Relaxed structures from a DFT study of S on C's site at the C core of the basal 90° Shockley partial in SiC (P63mc)

They can include metastable forms and reference structures, such as a clean host or a free molecule. Learned potentials proposed many of the starting structures, and made any amorphous part.

The defect in the dipole's cell (C447SSi448, charge +1, net moment 1 μB), relaxed in r2SCAN:
896
Lattice="19.5527 -20.1928 -1.5565 17.7566 20.1928 1.5522 0 0 12.3107" pbc="T T T"
Si 8.991 -2.386 -0.164
C 8.896 -5.5 -0.054
C 17.571 -17.965 -0.023
Si 19.358 -17.338 -0.021
C 19.449 -15.447 -0.019
Si 15.934 -14.795 -0.017
Si 21.234 -14.817 -0.021
C 15.969 -12.906 -0.014
C 21.28 -12.918 -0.018
Si 14.205 -12.277 -0.013
Si 19.508 -12.285 -0.016
Si 24.85 -12.305 -0.022
C 14.206 -10.405 -0.011
C 19.52 -10.394 -0.013
C 24.865 -10.397 -0.016
Si 12.432 -9.796 -0.012
Si 17.742 -9.765 -0.011
Si 23.083 -9.752 -0.014
Si 28.432 -9.761 -0.016
C 12.418 -7.924 -0.016
C 17.723 -7.873 -0.007
C 23.077 -7.843 -0.009
C 28.442 -7.833 -0.01
Si 8.888 -7.356 -0.03
Si 14.178 -7.288 -0.008
Si 19.492 -7.24 -0.007
Si 24.858 -7.196 -0.009
Si 30.234 -7.207 -0.018
C 14.14 -5.411 -0.003
C 19.44 -5.351 -0.004
C 24.83 -5.286 -0.003
C 30.26 -5.29 -0.023
Si 10.658 -4.894 -0.008
Si 5.398 -4.835 -0.041
Si 15.884 -4.751 -0.001
Si 21.205 -4.705 -0.006
Si 32.079 -4.691 -0.016
Si 26.619 -4.618 0.03
C 10.663 -3.062 0.01
C 5.469 -2.939 -0.049
C 15.787 -2.86 0.006
C 21.091 -2.81 -0.008
C 32.161 -2.785 -0.022
Si 14.007 -2.257 0.011
Si 3.757 -2.243 -0.021
Si 19.273 -2.197 0
Si 24.643 -2.115 0.013
Si 30.371 -2.109 -0.033
C 13.81 -0.369 0.029
C 3.918 -0.336 -0.014
C 19.062 -0.312 0.003
C 35.998 -0.304 -0.016
C 26.564 -2.684 0.091
Si 12.024 0.225 0.074
Si 27.167 0.537 0.37
Si 9.475 0.193 1.268
C 8.11 -3.012 1.412
Si 25.078 0.536 1.405
C 8.948 2.072 1.435
C 20.221 -17.977 1.521
Si 22.022 -17.352 1.524
C 22.113 -15.461 1.52
C 16.802 -15.432 1.52
Si 18.577 -14.805 1.519
Si 23.91 -14.838 1.516
C 13.325 -12.884 1.526
C 18.621 -12.911 1.522
C 23.95 -12.933 1.518
Si 16.854 -12.281 1.523
Si 22.174 -12.289 1.521
C 11.55 -10.413 1.528
C 16.86 -10.398 1.527
C 22.19 -10.391 1.525
C 27.539 -10.409 1.522
Si 9.775 -9.811 1.526
Si 15.085 -9.779 1.528
Si 20.407 -9.759 1.527
Si 25.76 -9.752 1.524
C 9.769 -7.945 1.515
C 15.067 -7.896 1.53
C 20.393 -7.861 1.531
C 25.762 -7.831 1.529
Si 11.54 -7.338 1.529
Si 16.828 -7.258 1.532
Si 22.168 -7.223 1.53
Si 27.549 -7.187 1.534
C 11.525 -5.481 1.533
C 6.266 -5.44 1.512
C 16.778 -5.373 1.537
C 22.121 -5.33 1.533
C 27.557 -5.268 1.546
Si 8.057 -4.887 1.476
Si 13.258 -4.796 1.537
Si 18.532 -4.726 1.536
Si 23.894 -4.675 1.534
Si 29.383 -4.657 1.53
C 2.887 -2.86 1.528
C 13.194 -2.906 1.55
C 18.419 -2.833 1.539
C 23.778 -2.781 1.537
C 29.453 -2.76 1.53
Si 6.365 -2.537 1.491
Si 11.432 -2.326 1.542
Si 16.62 -2.218 1.549
Si 21.942 -2.174 1.536
Si 33.111 -2.174 1.521
S 6.731 -0.389 1.506
C 1.325 -0.314 1.538
C 21.695 -0.292 1.534
C 33.353 -0.282 1.494
Si 3.112 0.317 1.542
Si 19.898 0.329 1.546
Si 35.149 0.337 1.515
Si 29.921 0.394 1.52
C 3.334 2.2 1.534
C 19.726 2.221 1.546
Si 10.752 2.749 1.53
Si 5.148 2.819 1.526
Si 21.469 2.866 1.543
Si 31.852 2.893 1.538
C 5.238 4.706 1.528
C 10.682 4.651 1.537
C 16.067 4.711 1.546
C 21.395 4.751 1.547
C 31.918 4.779 1.539
Si 7.052 5.308 1.512
Si 12.468 5.312 1.544
Si 17.838 5.355 1.545
Si 28.423 5.457 1.547
C 7.074 7.228 1.528
C 12.441 7.223 1.543
C 17.797 7.251 1.544
C 23.118 7.285 1.548
C 28.424 7.321 1.543
Si 10.653 7.852 1.54
Si 16.012 7.869 1.544
Si 21.341 7.888 1.545
Si 26.65 7.914 1.549
C 10.657 9.77 1.542
C 16.006 9.764 1.543
C 21.329 9.768 1.542
C 26.644 9.777 1.54
Si 14.228 10.401 1.543
Si 19.557 10.395 1.542
Si 24.869 10.383 1.541
C 14.251 12.308 1.544
C 19.57 12.288 1.54
C 24.868 12.255 1.535
Si 16.038 12.928 1.543
Si 21.344 12.894 1.537
C 16.094 14.824 1.543
C 21.383 14.78 1.534
Si 17.887 15.449 1.541
C 18 17.348 1.543
Si 16.247 17.994 1.542
Si 27.659 -2.093 1.606
C 11.236 -0.433 1.593
C 16.4 -0.332 1.567
Si 14.58 0.281 1.594
C 14.383 2.174 1.56
C 30.079 2.287 1.555
C 24.908 2.387 1.552
Si 16.156 2.82 1.553
Si 26.659 2.991 1.601
C 26.663 4.847 1.573
Si 23.146 5.405 1.552
C 28.153 -0.24 1.736
C 8.841 -0.581 2.807
C 8.896 -5.485 3.036
Si 8.913 -2.407 2.983
Si 24.684 -2.119 3.045
C 30.815 -0.25 3.01
C 24.411 -0.236 3.002
Si 32.556 0.36 3.045
Si 7.951 2.723 2.994
C 7.951 4.64 3.034
C 17.566 -17.963 3.056
Si 19.353 -17.335 3.058
C 19.446 -15.445 3.058
Si 15.944 -14.781 3.061
Si 21.232 -14.814 3.057
C 15.975 -12.898 3.064
C 21.278 -12.916 3.059
Si 14.207 -12.279 3.067
Si 19.507 -12.284 3.062
Si 24.852 -12.305 3.056
C 14.208 -10.407 3.068
C 19.519 -10.394 3.065
C 24.866 -10.396 3.062
Si 12.434 -9.801 3.067
Si 17.741 -9.766 3.067
Si 23.083 -9.752 3.064
Si 28.432 -9.759 3.064
C 12.423 -7.933 3.066
C 17.722 -7.874 3.071
C 23.077 -7.843 3.068
C 28.442 -7.831 3.073
Si 8.891 -7.349 3.053
Si 14.179 -7.289 3.069
Si 19.491 -7.24 3.07
Si 24.859 -7.197 3.068
Si 30.234 -7.206 3.074
C 14.142 -5.412 3.074
C 19.438 -5.352 3.074
C 24.833 -5.289 3.069
C 30.262 -5.29 3.081
Si 10.655 -4.867 3.064
Si 5.411 -4.828 3.07
Si 15.883 -4.749 3.078
Si 21.202 -4.707 3.072
Si 32.085 -4.698 3.07
Si 26.622 -4.62 3.075
C 10.646 -2.997 3.078
C 5.504 -2.927 3.068
C 15.782 -2.856 3.087
C 21.084 -2.815 3.074
C 32.18 -2.803 3.072
C 26.572 -2.688 3.078
Si 13.995 -2.253 3.1
Si 3.782 -2.243 3.068
Si 19.269 -2.199 3.079
Si 30.409 -2.113 3.066
C 3.968 -0.337 3.087
C 19.05 -0.315 3.078
C 35.99 -0.301 3.065
Si 0.484 0.326 3.081
Si 17.253 0.31 3.094
Si 22.555 0.361 3.052
C 11.66 2.111 3.103
C 6.051 2.17 3.063
C 17.071 2.204 3.089
C 22.354 2.248 3.084
C 32.705 2.254 3.07
C 27.523 2.377 3.147
Si 13.456 2.778 3.1
Si 18.826 2.844 3.083
Si 24.069 2.93 3.102
Si 34.476 2.872 3.068
Si 29.272 2.998 3.09
C 13.375 4.677 3.086
C 18.74 4.731 3.083
C 24.029 4.802 3.101
C 29.297 4.85 3.081
Si 9.76 5.279 3.072
Si 15.157 5.334 3.086
Si 20.5 5.375 3.084
Si 25.781 5.445 3.107
Si 31.066 5.435 3.078
C 9.756 7.206 3.078
C 15.121 7.238 3.083
C 20.462 7.265 3.083
C 25.769 7.312 3.091
Si 7.977 7.865 3.071
Si 13.332 7.859 3.083
Si 18.682 7.878 3.082
Si 23.993 7.904 3.086
Si 29.309 7.916 3.082
C 13.331 9.766 3.083
C 18.672 9.767 3.081
C 23.984 9.773 3.08
Si 11.552 10.418 3.081
Si 16.898 10.399 3.081
Si 22.212 10.392 3.08
C 11.568 12.342 3.083
C 16.919 12.299 3.081
C 22.22 12.277 3.077
Si 13.365 12.95 3.081
Si 18.698 12.918 3.08
Si 23.995 12.868 3.072
C 18.753 14.811 3.079
C 13.41 14.85 3.081
Si 20.535 15.428 3.077
Si 15.218 15.466 3.081
C 15.325 17.365 3.08
Si 18.899 17.981 3.083
C 13.716 -0.371 3.159
Si 11.839 0.208 3.211
Si 5.699 0.345 3.259
Si 27.871 0.564 3.441
Si 8.445 0.226 4.405
C 8.084 -3.014 4.532
Si 29.964 0.539 4.468
C 8.803 2.092 4.536
C 20.219 -17.974 4.592
Si 22.02 -17.347 4.597
C 22.111 -15.456 4.593
C 16.799 -15.434 4.599
Si 18.575 -14.805 4.598
Si 23.909 -14.832 4.593
C 13.322 -12.891 4.606
C 18.62 -12.911 4.601
C 23.949 -12.929 4.594
Si 16.853 -12.28 4.604
Si 22.173 -12.287 4.597
C 11.551 -10.414 4.606
C 16.86 -10.398 4.607
C 22.189 -10.39 4.602
C 27.538 -10.409 4.6
Si 9.776 -9.814 4.602
Si 15.085 -9.777 4.607
Si 20.407 -9.757 4.604
Si 25.76 -9.749 4.601
C 9.771 -7.95 4.591
C 15.066 -7.894 4.61
C 20.394 -7.858 4.608
C 25.761 -7.828 4.607
Si 11.539 -7.337 4.601
Si 16.827 -7.257 4.611
Si 22.171 -7.22 4.608
Si 27.544 -7.178 4.612
C 6.266 -5.459 4.596
C 11.524 -5.477 4.603
C 16.777 -5.372 4.616
C 22.128 -5.324 4.61
C 27.534 -5.244 4.624
Si 8.037 -4.877 4.575
Si 13.262 -4.806 4.617
Si 18.531 -4.726 4.615
Si 23.905 -4.667 4.607
Si 29.338 -4.605 4.607
C 2.894 -2.859 4.606
C 13.203 -2.925 4.633
C 18.418 -2.834 4.619
C 23.811 -2.765 4.6
C 29.335 -2.632 4.602
Si 6.407 -2.295 4.602
Si 16.621 -2.218 4.627
Si 21.953 -2.172 4.605
Si 33.122 -2.175 4.602
C 1.35 -0.314 4.625
C 16.415 -0.332 4.634
C 21.696 -0.292 4.583
C 33.353 -0.283 4.6
Si 19.895 0.329 4.607
Si 35.146 0.339 4.607
Si 25.118 0.387 4.601
C 3.358 2.197 4.621
C 14.399 2.178 4.634
C 19.72 2.221 4.621
C 24.956 2.285 4.633
C 30.136 2.39 4.618
Si 10.695 2.69 4.618
Si 5.185 2.818 4.635
Si 16.164 2.824 4.628
Si 21.462 2.866 4.62
Si 31.885 2.937 4.612
C 10.657 4.621 4.619
C 5.248 4.705 4.613
C 16.072 4.714 4.624
C 21.392 4.753 4.623
C 26.66 4.834 4.649
C 31.937 4.808 4.614
Si 7.063 5.302 4.594
Si 12.455 5.297 4.622
Si 17.841 5.357 4.623
Si 23.14 5.417 4.628
Si 28.423 5.446 4.63
C 7.078 7.225 4.606
C 12.435 7.215 4.621
C 17.799 7.252 4.622
C 23.114 7.293 4.625
C 28.425 7.315 4.623
Si 10.653 7.855 4.617
Si 16.013 7.87 4.621
Si 21.339 7.891 4.622
Si 26.651 7.913 4.627
C 10.657 9.772 4.619
C 16.007 9.766 4.62
C 21.328 9.771 4.619
C 26.644 9.774 4.618
Si 14.229 10.404 4.62
Si 19.557 10.397 4.619
Si 24.87 10.384 4.617
C 14.251 12.311 4.62
C 19.573 12.29 4.618
C 24.871 12.258 4.611
Si 16.039 12.93 4.62
Si 21.347 12.897 4.617
C 16.094 14.825 4.619
C 21.391 14.786 4.615
Si 17.888 15.451 4.619
C 18 17.351 4.622
Si 16.245 17.995 4.621
Si 11.44 -2.382 4.655
Si 27.379 -2.064 4.672
C 6.635 -0.386 4.66
Si 3.156 0.308 4.657
Si 14.608 0.284 4.656
Si 26.666 2.973 4.675
C 26.893 -0.233 4.798
C 11.041 -0.553 4.883
C 9.504 -0.56 5.643
Si 8.993 -2.393 6.018
C 17.568 -17.964 6.13
Si 19.353 -17.335 6.13
C 19.446 -15.445 6.134
Si 15.934 -14.795 6.139
Si 21.231 -14.813 6.132
C 15.969 -12.906 6.141
C 21.279 -12.914 6.136
Si 14.205 -12.277 6.143
Si 19.507 -12.283 6.139
Si 24.85 -12.299 6.132
C 14.206 -10.405 6.145
C 19.52 -10.393 6.143
C 24.865 -10.393 6.139
Si 12.432 -9.797 6.146
Si 17.742 -9.764 6.145
Si 23.082 -9.75 6.141
Si 28.432 -9.76 6.14
C 12.418 -7.925 6.147
C 17.723 -7.873 6.148
C 23.076 -7.842 6.146
C 28.441 -7.832 6.146
Si 8.889 -7.361 6.128
Si 19.492 -7.239 6.148
Si 24.858 -7.196 6.147
Si 30.233 -7.206 6.137
C 8.899 -5.511 6.107
C 30.259 -5.29 6.132
Si 5.413 -4.811 6.131
Si 21.205 -4.705 6.149
Si 32.078 -4.691 6.139
C 5.501 -2.916 6.121
C 21.09 -2.81 6.147
C 32.159 -2.785 6.132
Si 30.37 -2.109 6.122
C 24.234 -0.261 6.105
C 36.001 -0.303 6.136
C 30.635 -0.217 6.074
Si 22.491 0.351 6.132
Si 32.486 0.371 6.116
C 32.691 2.256 6.148
Si 7.957 2.736 6.111
Si 34.47 2.87 6.148
C 7.956 4.651 6.134
Si 7.977 7.867 6.148
Si 14.177 -7.288 6.151
C 14.139 -5.41 6.159
C 19.44 -5.35 6.152
C 24.83 -5.285 6.152
Si 10.657 -4.9 6.152
Si 15.883 -4.75 6.158
Si 26.619 -4.618 6.186
C 10.667 -3.069 6.173
C 15.786 -2.859 6.168
C 26.564 -2.684 6.246
Si 14.005 -2.257 6.176
Si 3.793 -2.235 6.15
Si 19.272 -2.197 6.155
Si 24.643 -2.115 6.168
C 13.798 -0.369 6.2
C 4.059 -0.34 6.199
C 19.061 -0.312 6.158
Si 0.483 0.327 6.151
Si 17.249 0.311 6.175
C 6.095 2.15 6.173
C 11.693 2.117 6.16
C 17.07 2.204 6.17
C 22.345 2.247 6.154
C 27.512 2.354 6.226
Si 13.471 2.793 6.165
Si 18.827 2.842 6.163
Si 24.064 2.935 6.155
Si 29.264 2.946 6.173
C 13.382 4.687 6.162
C 18.741 4.73 6.162
C 24.026 4.804 6.159
C 29.291 4.819 6.167
Si 9.761 5.287 6.152
Si 15.162 5.338 6.161
Si 20.501 5.374 6.162
Si 25.781 5.442 6.181
Si 31.06 5.424 6.156
C 9.758 7.212 6.155
C 15.123 7.24 6.16
C 20.463 7.264 6.161
C 25.768 7.31 6.168
Si 13.334 7.86 6.158
Si 18.683 7.879 6.16
Si 23.993 7.903 6.163
Si 29.31 7.917 6.16
C 13.333 9.765 6.158
C 18.672 9.767 6.159
C 23.984 9.772 6.157
Si 11.555 10.414 6.159
Si 16.898 10.399 6.159
Si 22.212 10.39 6.158
C 11.574 12.331 6.161
C 16.919 12.299 6.158
C 22.22 12.274 6.154
Si 13.368 12.947 6.161
Si 18.699 12.919 6.157
Si 23.995 12.863 6.153
C 13.416 14.847 6.163
C 18.754 14.812 6.156
Si 20.538 15.432 6.157
Si 15.221 15.465 6.16
C 15.331 17.364 6.16
Si 18.907 17.98 6.162
Si 12.007 0.223 6.259
Si 5.943 0.254 6.264
Si 27.167 0.537 6.525
Si 9.436 0.205 7.421
C 8.076 -3.035 7.543
Si 8.036 -4.885 7.625
C 33.349 -0.282 7.646
Si 25.078 0.536 7.56
C 8.969 2.096 7.591
C 20.214 -17.976 7.668
Si 22.015 -17.347 7.663
C 22.109 -15.455 7.669
C 16.801 -15.432 7.676
Si 18.577 -14.805 7.674
Si 23.906 -14.83 7.661
C 13.325 -12.884 7.682
C 18.621 -12.91 7.677
C 23.948 -12.927 7.67
Si 16.854 -12.281 7.679
Si 22.172 -12.286 7.675
C 11.55 -10.414 7.685
C 16.86 -10.398 7.682
C 22.189 -10.389 7.68
C 27.539 -10.408 7.678
Si 9.775 -9.812 7.683
Si 15.086 -9.779 7.685
Si 20.407 -9.758 7.682
Si 25.76 -9.751 7.679
C 9.769 -7.946 7.674
C 15.067 -7.896 7.687
C 20.392 -7.86 7.686
C 25.762 -7.83 7.684
Si 11.536 -7.332 7.69
Si 16.828 -7.257 7.689
Si 22.168 -7.223 7.685
Si 27.549 -7.187 7.689
C 6.259 -5.455 7.668
C 11.518 -5.471 7.699
C 16.779 -5.372 7.694
C 22.121 -5.33 7.688
C 27.557 -5.268 7.701
Si 13.252 -4.792 7.697
Si 18.533 -4.726 7.692
Si 23.894 -4.675 7.69
Si 29.383 -4.657 7.685
C 2.886 -2.869 7.677
C 13.18 -2.9 7.714
C 18.42 -2.833 7.696
C 23.778 -2.781 7.692
C 29.453 -2.76 7.685
Si 6.38 -2.359 7.673
Si 11.412 -2.315 7.707
Si 16.621 -2.217 7.707
Si 21.943 -2.174 7.691
Si 33.11 -2.174 7.674
C 1.332 -0.314 7.683
C 16.401 -0.331 7.724
C 21.696 -0.292 7.688
Si 3.135 0.31 7.69
Si 19.899 0.329 7.7
Si 35.143 0.338 7.664
Si 29.92 0.394 7.676
C 3.341 2.201 7.686
C 14.386 2.177 7.717
C 19.726 2.222 7.701
C 30.078 2.287 7.71
C 24.908 2.387 7.707
Si 5.168 2.812 7.682
Si 10.758 2.76 7.687
Si 16.158 2.822 7.708
Si 21.469 2.866 7.698
Si 31.851 2.893 7.694
C 5.24 4.708 7.682
C 10.688 4.661 7.694
C 16.068 4.713 7.702
C 21.396 4.751 7.702
C 26.663 4.847 7.728
C 31.917 4.779 7.694
Si 7.052 5.317 7.667
Si 12.471 5.317 7.701
Si 17.839 5.356 7.701
Si 23.146 5.404 7.707
Si 28.424 5.456 7.702
C 7.074 7.234 7.684
C 12.443 7.226 7.698
C 17.798 7.252 7.699
C 23.118 7.285 7.703
C 28.425 7.321 7.698
Si 10.655 7.855 7.696
Si 16.013 7.87 7.699
Si 21.341 7.888 7.7
Si 26.65 7.913 7.705
C 10.657 9.772 7.697
C 16.006 9.765 7.698
C 21.329 9.768 7.696
C 26.644 9.775 7.697
Si 14.229 10.401 7.699
Si 19.558 10.396 7.697
Si 24.869 10.381 7.696
C 14.251 12.308 7.699
C 19.573 12.29 7.695
C 24.869 12.251 7.69
Si 16.039 12.929 7.698
Si 21.348 12.899 7.693
C 16.095 14.824 7.698
C 21.393 14.786 7.69
Si 17.888 15.449 7.696
C 18.001 17.347 7.696
Si 16.249 17.994 7.696
Si 27.659 -2.093 7.761
C 11.183 -0.423 7.792
Si 14.583 0.285 7.753
Si 26.66 2.991 7.757
C 6.759 -0.521 7.886
C 28.152 -0.24 7.891
C 8.283 -0.531 8.658
Si 8.815 -2.362 9.082
Si 7.937 2.725 9.133
C 17.566 -17.965 9.211
Si 19.352 -17.337 9.21
C 19.446 -15.446 9.213
Si 15.945 -14.782 9.217
Si 21.231 -14.814 9.21
C 15.975 -12.898 9.219
C 21.279 -12.916 9.214
Si 14.207 -12.279 9.222
Si 19.507 -12.284 9.217
Si 24.852 -12.305 9.21
C 14.208 -10.407 9.224
C 19.52 -10.394 9.221
C 24.866 -10.397 9.217
Si 12.434 -9.799 9.223
Si 17.742 -9.766 9.223
Si 23.083 -9.752 9.219
Si 28.432 -9.76 9.22
C 12.423 -7.931 9.222
C 17.723 -7.875 9.226
C 23.077 -7.843 9.223
C 28.441 -7.832 9.229
Si 8.887 -7.344 9.207
Si 14.179 -7.287 9.225
Si 19.491 -7.24 9.226
Si 24.859 -7.198 9.223
Si 30.234 -7.207 9.23
C 8.882 -5.481 9.188
C 14.141 -5.41 9.229
C 19.439 -5.352 9.23
C 24.833 -5.289 9.225
C 30.262 -5.29 9.237
Si 5.407 -4.821 9.211
Si 10.626 -4.837 9.217
Si 15.882 -4.748 9.233
Si 21.203 -4.707 9.228
Si 32.085 -4.698 9.225
Si 26.622 -4.62 9.23
C 5.489 -2.938 9.213
C 10.579 -2.942 9.232
C 15.78 -2.855 9.243
C 21.085 -2.815 9.229
C 32.18 -2.803 9.227
C 26.572 -2.688 9.233
Si 3.774 -2.247 9.213
Si 19.271 -2.198 9.234
Si 24.684 -2.119 9.2
Si 30.409 -2.113 9.221
C 3.95 -0.344 9.228
C 19.054 -0.314 9.233
C 30.814 -0.25 9.166
C 35.979 -0.302 9.211
C 24.411 -0.236 9.157
Si 0.467 0.326 9.216
Si 5.746 0.253 9.236
Si 17.258 0.312 9.248
Si 22.556 0.361 9.207
Si 32.555 0.36 9.2
C 6.052 2.143 9.201
C 17.073 2.205 9.244
C 22.354 2.248 9.239
C 32.704 2.254 9.225
Si 18.828 2.845 9.239
Si 34.476 2.872 9.222
Si 29.273 2.998 9.246
C 7.948 4.644 9.186
C 13.377 4.681 9.242
C 18.741 4.732 9.239
C 29.297 4.85 9.236
Si 9.757 5.281 9.226
Si 15.159 5.336 9.242
Si 20.501 5.375 9.239
Si 31.067 5.435 9.234
C 9.756 7.207 9.233
C 15.121 7.239 9.239
C 20.463 7.264 9.238
C 25.769 7.311 9.247
Si 7.977 7.866 9.226
Si 13.333 7.86 9.239
Si 18.683 7.879 9.237
Si 23.993 7.903 9.242
Si 29.309 7.915 9.238
C 13.331 9.766 9.238
C 18.672 9.767 9.236
C 23.983 9.771 9.235
Si 11.552 10.418 9.237
Si 16.898 10.399 9.237
Si 22.211 10.39 9.235
C 11.568 12.342 9.239
C 16.918 12.298 9.236
C 22.218 12.272 9.232
Si 13.365 12.95 9.237
Si 18.698 12.917 9.234
Si 23.992 12.865 9.227
C 13.41 14.85 9.236
C 18.753 14.809 9.233
Si 20.536 15.427 9.23
Si 15.217 15.466 9.235
C 15.322 17.364 9.232
Si 18.904 17.98 9.233
Si 13.993 -2.249 9.255
C 13.717 -0.366 9.314
C 11.666 2.119 9.259
C 27.523 2.376 9.302
Si 13.459 2.783 9.257
Si 24.069 2.93 9.258
C 24.029 4.802 9.257
Si 25.781 5.444 9.262
Si 11.843 0.22 9.373
Si 27.871 0.564 9.597
Si 8.326 0.217 10.477
Si 29.965 0.539 10.624
C 20.218 -17.977 10.748
Si 22.016 -17.349 10.744
C 22.111 -15.459 10.748
Si 23.907 -14.835 10.743
C 23.949 -12.931 10.749
C 9.769 -7.945 10.745
C 6.259 -5.464 10.745
C 11.515 -5.463 10.747
Si 8.023 -4.868 10.721
C 8.052 -2.998 10.676
Si 6.365 -2.301 10.741
C 21.696 -0.292 10.738
Si 3.087 0.312 10.746
C 8.781 2.076 10.669
Si 5.163 2.831 10.733
Si 7.058 5.3 10.743
C 16.8 -15.435 10.755
Si 18.577 -14.807 10.754
C 13.321 -12.891 10.761
C 18.621 -12.912 10.756
Si 16.854 -12.281 10.759
Si 22.173 -12.288 10.753
C 11.55 -10.413 10.761
C 16.86 -10.398 10.762
C 22.19 -10.391 10.758
C 27.538 -10.411 10.755
Si 9.775 -9.811 10.757
Si 15.086 -9.777 10.762
Si 20.408 -9.758 10.76
Si 25.76 -9.751 10.757
C 15.067 -7.894 10.764
C 20.394 -7.859 10.764
C 25.761 -7.83 10.763
Si 11.535 -7.328 10.751
Si 16.828 -7.257 10.765
Si 22.171 -7.221 10.763
Si 27.544 -7.178 10.768
C 16.779 -5.373 10.77
C 22.128 -5.324 10.766
C 27.535 -5.245 10.78
Si 13.257 -4.802 10.768
Si 18.533 -4.726 10.769
Si 23.905 -4.668 10.763
Si 29.338 -4.606 10.762
C 2.877 -2.867 10.753
C 13.189 -2.92 10.781
C 18.42 -2.834 10.773
C 23.812 -2.765 10.755
C 29.336 -2.632 10.757
Si 11.424 -2.367 10.799
Si 16.624 -2.218 10.779
Si 21.954 -2.172 10.761
Si 33.122 -2.175 10.757
Si 27.379 -2.064 10.828
C 6.543 -0.396 10.78
C 1.306 -0.316 10.757
C 16.422 -0.331 10.786
C 33.353 -0.283 10.755
Si 14.619 0.287 10.805
Si 19.897 0.329 10.762
Si 35.146 0.337 10.76
Si 25.118 0.387 10.756
C 3.337 2.2 10.758
C 14.402 2.18 10.789
C 19.721 2.221 10.777
C 24.956 2.285 10.789
C 30.137 2.389 10.774
Si 10.686 2.683 10.767
Si 16.166 2.826 10.784
Si 21.463 2.866 10.775
Si 31.886 2.936 10.768
Si 26.666 2.972 10.83
C 10.65 4.616 10.772
C 5.239 4.714 10.752
C 16.073 4.715 10.779
C 21.393 4.753 10.778
C 26.66 4.833 10.804
C 31.937 4.808 10.77
Si 12.452 5.295 10.777
Si 17.841 5.357 10.778
Si 23.14 5.417 10.783
Si 28.423 5.446 10.785
C 7.077 7.223 10.761
C 12.433 7.214 10.776
C 17.799 7.253 10.777
C 23.114 7.292 10.78
C 28.425 7.314 10.779
Si 10.651 7.853 10.773
Si 16.014 7.87 10.777
Si 21.339 7.891 10.777
Si 26.651 7.912 10.783
C 10.656 9.771 10.775
C 16.006 9.765 10.775
C 21.327 9.769 10.774
C 26.644 9.774 10.774
Si 14.229 10.403 10.776
Si 19.556 10.396 10.775
Si 24.87 10.382 10.772
C 14.25 12.31 10.776
C 19.571 12.288 10.773
C 24.87 12.255 10.766
Si 16.038 12.929 10.774
Si 21.345 12.896 10.77
C 16.092 14.824 10.773
C 21.387 14.78 10.768
Si 17.885 15.449 10.771
C 17.995 17.348 10.769
Si 16.241 17.994 10.771
C 11.025 -0.538 11.014
C 26.892 -0.233 10.954
C 9.473 -0.555 11.713
Si 5.641 0.357 12.147
C 30.637 -0.217 12.231
Si 7.938 2.711 12.248
C 24.234 -0.261 12.261
Si 0.476 0.325 12.304
Si 17.25 0.311 12.33
Si 22.491 0.351 12.288
Si 32.488 0.37 12.273
C 11.688 2.116 12.31
C 6.032 2.18 12.289
C 17.07 2.204 12.325
C 22.345 2.247 12.31
C 32.693 2.255 12.305
Si 13.469 2.793 12.319
Si 18.827 2.841 12.319
Si 24.064 2.935 12.311
Si 29.264 2.946 12.328
Si 34.473 2.868 12.305
C 7.946 4.633 12.286
C 13.381 4.686 12.317
C 18.741 4.73 12.318
C 24.026 4.804 12.315
C 29.291 4.819 12.322
Si 9.754 5.277 12.305
Si 15.161 5.338 12.316
Si 20.501 5.373 12.318
Si 25.781 5.442 12.336
Si 31.06 5.424 12.312
C 9.755 7.205 12.31
C 15.123 7.239 12.315
C 20.463 7.264 12.317
C 25.768 7.31 12.323
Si 7.976 7.864 12.303
Si 13.333 7.858 12.313
Si 18.682 7.878 12.316
Si 23.993 7.903 12.319
Si 29.309 7.917 12.315
C 13.333 9.763 12.314
C 18.671 9.766 12.314
C 23.984 9.772 12.313
Si 11.554 10.413 12.314
Si 16.897 10.398 12.314
Si 22.211 10.389 12.312
C 11.574 12.33 12.317
C 16.917 12.298 12.314
C 22.218 12.272 12.309
Si 13.367 12.947 12.317
Si 18.696 12.916 12.312
Si 23.993 12.86 12.304
C 13.416 14.847 12.318
C 18.749 14.809 12.31
Si 20.53 15.426 12.304
Si 15.221 15.465 12.314
C 15.331 17.364 12.315
Si 18.893 17.978 12.308
C 27.512 2.354 12.381
